Relaxed surfaces of Nb13B2N5 (P3)

Miller indices refer to the conventional cell with roughly a = 5.3 Å, c = 33.0 Å. A slab's termination, or an adsorbate's site, needn't be the most stable one. Unless it was free, the lattice is the bulk crystal's, which may come from another functional.

A (0001) slab (6 B, 15 N and 39 Nb atoms), relaxed in r2SCAN with the first 39 atoms held:
60
Lattice="5.3131 0 0 -2.6565 4.6013 0 0 0 45.3385" pbc="T T F"
Nb 0.881 1.534 12.354
Nb -1.769 3.071 12.354
Nb 0.887 4.598 12.354
N 0 0 13.607
N 0 3.068 13.605
Nb -0.882 1.539 14.855
Nb 1.764 3.068 14.855
Nb -0.882 4.596 14.855
N 2.657 1.534 16.071
Nb 0.898 1.559 17.324
Nb -1.755 3.044 17.324
Nb 0.857 4.6 17.324
N 0 3.068 18.578
Nb 1.774 0.006 19.793
Nb 4.421 1.534 19.793
Nb 1.774 3.062 19.793
N 0 0 21.041
N 2.657 1.534 21.042
Nb 3.543 0 22.291
Nb 0.886 1.533 22.291
Nb -1.772 3.068 22.291
N 0 3.068 23.524
Nb 1.769 0.002 24.753
Nb 4.427 1.531 24.753
Nb 1.774 3.068 24.753
N 0 0 26.007
N 2.657 1.534 26.006
Nb 3.545 0.006 27.262
Nb 0.889 1.528 27.262
Nb 3.536 3.067 27.262
N 0 3.068 28.496
Nb 1.769 0.003 29.725
Nb 4.426 1.53 29.725
Nb 1.775 3.068 29.725
N 0 0 30.978
N 2.657 1.534 30.977
Nb 3.555 0.022 32.228
Nb 0.898 1.512 32.228
Nb 3.517 3.068 32.228
Nb 3.537 0.009 7.459
Nb 0.896 1.533 7.459
Nb 3.537 3.059 7.459
N 0 0 8.654
N 0 3.068 8.654
Nb 1.776 0.01 9.884
Nb 4.417 1.534 9.884
Nb 1.777 3.058 9.884
N 2.657 1.534 11.118
Nb -0.884 1.536 34.711
Nb 1.769 3.067 34.711
Nb -0.884 4.599 34.711
B 0 0 36.304
B 3.543 0.001 36.334
B 0.886 1.533 36.334
B 2.657 1.534 36.305
B 0 3.068 36.31
B 3.541 3.067 36.334
Nb 1.771 0 37.877
Nb -0.885 1.534 37.877
Nb 1.771 3.068 37.877

A (10-10) slab (18 B, 45 N and 117 Nb atoms), relaxed in r2SCAN with the first 60 atoms held:
180
Lattice="5.3131 0 0 0 33.0298 0 0 0 27.0933" pbc="T T F"
B 0.887 0.002 12.013
B 2.657 0.002 12.013
Nb 4.426 1.625 12.011
Nb 0.899 4.097 12.036
N 2.657 5.345 12.013
Nb 4.425 6.598 12.015
Nb 0.887 9.061 12.016
N 2.657 10.313 12.013
Nb 4.431 11.562 12.019
Nb 0.857 14.03 12.014
Nb 4.431 16.5 12.007
N 2.657 17.747 12.013
Nb 0.886 18.997 12.012
Nb 4.425 21.46 12.011
N 2.657 22.714 12.013
Nb 0.889 23.969 12.007
Nb 4.425 26.432 12.01
N 2.657 27.685 12.013
Nb 0.898 28.934 11.991
Nb 4.427 31.407 12.015
B 0 0.009 13.547
B 3.541 0.002 13.546
Nb 1.774 1.625 13.547
Nb 3.556 4.097 13.523
N 0 5.348 13.547
Nb 1.77 6.598 13.543
Nb 3.544 9.061 13.543
N 0 10.312 13.547
Nb 1.764 11.562 13.547
N 0 15.284 13.547
Nb 3.541 18.997 13.546
N 0 20.231 13.547
Nb 1.774 21.46 13.546
Nb 3.536 23.969 13.547
N 0 25.203 13.547
Nb 1.775 26.432 13.546
Nb 3.517 28.934 13.547
Nb 1.769 31.407 13.545
Nb 3.558 14.03 13.57
Nb 1.774 16.5 13.552
B 0.885 0.002 15.081
Nb 4.426 1.625 15.082
Nb 0.859 4.097 15.08
Nb 4.431 6.598 15.081
N 2.657 7.825 15.08
Nb 0.881 9.061 15.08
Nb 4.431 11.562 15.075
N 2.657 12.778 15.08
Nb 0.898 14.03 15.055
Nb 4.421 16.5 15.08
N 2.657 17.749 15.08
Nb 0.886 18.997 15.081
Nb 4.427 21.46 15.083
N 2.657 22.713 15.08
Nb 0.889 23.969 15.086
Nb 4.426 26.432 15.084
N 2.657 27.684 15.08
Nb 0.898 28.934 15.102
Nb 4.43 31.407 15.079
B 2.657 33.025 15.08
N 0.051 5.344 7.422
N 5.296 10.332 7.448
Nb 1.725 31.513 7.426
B 3.503 33.02 7.408
B 5.288 33.021 7.37
Nb 1.732 1.552 7.456
N 5.312 17.728 7.468
N 0.002 22.722 7.467
Nb 1.68 26.611 7.54
N 0.001 27.702 7.49
Nb 3.775 4.127 7.594
Nb 1.627 6.585 7.595
Nb 3.709 9.079 7.589
Nb 1.581 11.602 7.597
Nb 3.668 13.88 7.64
Nb 1.678 16.631 7.564
Nb 3.616 18.799 7.59
Nb 1.681 21.637 7.582
Nb 3.623 23.787 7.585
Nb 3.548 28.786 7.682
Nb 4.399 1.603 8.822
Nb 4.406 31.417 8.845
B 0.866 0.002 8.929
Nb 0.995 4.032 8.856
N 2.689 5.362 8.905
Nb 4.43 6.64 8.9
Nb 0.91 9.029 8.914
N 2.649 10.314 8.89
Nb 4.374 11.612 8.932
N 2.645 15.254 8.861
Nb 4.418 16.49 8.943
Nb 0.893 18.991 8.925
N 2.655 20.225 8.868
Nb 4.41 21.469 8.932
Nb 0.899 23.985 8.926
N 2.668 25.226 8.863
Nb 4.449 26.445 8.934
Nb 0.967 28.97 8.862
B 2.638 33.026 8.941
Nb 0.913 13.98 8.956
Nb 1.783 16.5 10.447
B 3.531 -0.001 10.465
B 5.299 -0.002 10.463
Nb 1.756 1.613 10.462
Nb 3.559 4.111 10.467
Nb 1.792 6.587 10.479
N 0.011 7.827 10.481
Nb 3.541 9.069 10.477
Nb 1.761 11.546 10.48
N 5.303 12.785 10.495
Nb 3.506 14.031 10.485
N 0.001 17.744 10.492
Nb 3.525 18.997 10.464
Nb 1.785 21.469 10.459
N 5.312 22.716 10.495
Nb 3.535 23.975 10.462
Nb 1.798 26.45 10.452
N 0.025 27.684 10.502
Nb 3.597 28.916 10.479
Nb 1.766 31.42 10.472
Nb 1.75 1.608 16.635
Nb 3.524 4.109 16.59
N 0.001 5.314 16.594
Nb 1.758 6.577 16.62
Nb 3.552 9.076 16.603
N 0 10.304 16.589
Nb 1.775 11.524 16.597
Nb 3.512 14.038 16.62
Nb 1.793 16.518 16.624
N 0.004 17.755 16.598
Nb 3.535 19.005 16.63
Nb 1.785 21.479 16.633
N 0 22.724 16.597
Nb 3.534 23.979 16.632
Nb 1.797 26.456 16.643
N 0.023 27.686 16.591
Nb 3.598 28.92 16.611
Nb 1.759 31.411 16.623
B 3.52 33.022 16.627
B 5.289 33.023 16.629
Nb 0.875 4.062 18.129
Nb 4.402 11.543 18.148
Nb 4.365 1.6 18.242
N 2.6 5.315 18.193
Nb 4.375 6.538 18.161
Nb 0.903 9.045 18.165
N 2.654 10.296 18.2
Nb 0.957 14.059 18.176
N 2.68 15.312 18.205
Nb 4.431 16.517 18.169
Nb 0.905 19.01 18.162
N 2.661 20.241 18.221
Nb 4.414 21.48 18.162
Nb 0.899 23.995 18.166
N 2.667 25.233 18.233
Nb 4.446 26.451 18.159
Nb 0.956 28.977 18.233
B 0.848 33.026 18.162
B 2.615 33.026 18.156
Nb 4.386 31.42 18.255
Nb 3.603 3.931 19.442
Nb 3.536 28.792 19.403
Nb 1.661 6.671 19.524
Nb 3.586 8.849 19.485
Nb 1.696 11.732 19.477
Nb 3.67 13.899 19.484
Nb 1.701 16.681 19.514
Nb 3.638 18.837 19.513
Nb 1.688 21.652 19.511
Nb 3.626 23.797 19.511
Nb 1.681 1.575 19.623
N 5.296 7.79 19.613
N 0.002 12.78 19.609
N 0.015 17.768 19.637
N 0.005 22.732 19.627
Nb 1.674 26.618 19.557
N 5.306 27.707 19.605
B 3.476 0.015 19.689
Nb 1.709 31.521 19.674
B 5.269 33.021 19.726
